Relaxed crystal structures

Mn2CrO4 (Imma), relaxed in r2SCAN+U:
{"group": "Imma", "cell": {"a": 5.955, "b": 5.856, "c": 8.804}, "sites": [["Mn", "4e", 0, 0.25, 0.8827], ["Mn", "4b", 0, 0, 0.5], ["Cr", "4c", 0.25, 0.25, 0.25], ["O", "8h", 0, 0.4736, 0.2514], ["O", "8i", 0.2819, 0.25, 0.02]]}

Mn2CrO4 (C2/c), relaxed in r2SCAN+U:
{"group": "I2/a", "cell": {"a": 6.113, "b": 8.375, "c": 6.016, "beta": 93.84}, "sites": [["Mn", "4e", 0.25, 0.8696, 0], ["Mn", "4b", 0, 0.5, 0], ["Cr", "4d", 0.25, 0.25, 0.25], ["O", "8f", 0.4684, 0.2655, 0.0152], ["O", "8f", 0.2699, 0.0135, 0.2698]]}

Mn2CrO6 (P21/c), relaxed in r2SCAN+U:
{"group": "P2_1/n", "cell": {"a": 4.42, "b": 4.383, "c": 8.665, "beta": 90.68}, "sites": [["Cr", "2a", 0, 0, 0], ["Mn", "4e", -0.0026, 0.0029, 0.3332], ["O", "4e", 0.3096, 0.3013, -0.0006], ["O", "4e", 0.1898, 0.806, 0.1654], ["O", "4e", 0.1934, 0.7936, 0.831]]}

MnCrO4 (P21/c), relaxed in r2SCAN:
{"group": "P2_1/c", "cell": {"a": 5.759, "b": 4.385, "c": 5.271, "beta": 123.2}, "sites": [["Cr", "2a", 0, 0, 0], ["Mn", "2b", 0.5, 0, 0], ["O", "4e", 0.1547, 0.3005, 0.3031], ["O", "4e", 0.3472, 0.7971, 0.1901]]}
